Computed properties of Y4As2S3 (P-6m2)

Y4As2S3 was built from Y4P2S3 (P-6m2; itself a randomly generated crystal) by replacing P by As.

Method
We optimised the atoms and lattice with plane-wave LDA in VASP, keeping the symmetry. For comparison we relaxed it with the machine-learned potential PET-OMat-S and r2SCAN (VASP).

Computing times, on virtual CPUs of a shared server
Method | k-points | One run
LDA (VASP) | 4×4×7 | 64 s on 1 CPU
r2SCAN (VASP) | 4×4×7 | 3.7 min on 1 CPU
HSE06 (VASP) | 2×2×4 | 8.4 min on 2 CPUs
PET-OMat-S | n/a | under 1 s on 1 CPU
One run is the wall time to compute the 9-atom cell from scratch, at fixed geometry with those k-points, plus any analysis of its bands, orbitals and charges, which differs between methods.

The formation energy's elemental references include the S8 molecule.

Structure
The crystal is hexagonal (P-6m2). Its primitive cell in JSON:
{"lattice_angstrom": [[8.1173, 0.0, 0.0], [-4.0587, 7.0298, 0.0], [0.0, 0.0, 3.7885]], "species": ["As", "As", "S", "S", "S", "Y", "Y", "Y", "Y"], "fractional": [[0.0, 0.0, 0.0], [0.6667, 0.3333, 0.0], [0.5982, 0.7991, 0.5], [0.2009, 0.4018, 0.5], [0.2009, 0.7991, 0.5], [0.8372, 0.1628, 0.5], [0.3333, 0.6667, 0.0], [0.8372, 0.6744, 0.5], [0.3256, 0.1628, 0.5]]}

Properties
Property | Method and value
Formation energy (eV/atom) | LDA gives −1.725, PET-OMat-S gives −1.615
Volume per atom (Å³) | LDA gives 24.02, PET-OMat-S gives 25.77, r2SCAN gives 25.59
Bulk modulus (GPa) | LDA gives 73
Shear modulus (GPa) | LDA gives 33
Debye temperature from elasticity (K) | LDA gives 309

It has no band gap in LDA.

Stability
At 0 K, LDA finds no imaginary vibration at the zone centre, though local-orbital optB88-vdW in the program CP2K finds it unstable, with imaginary vibration at the zone centre (down to 84i cm⁻¹).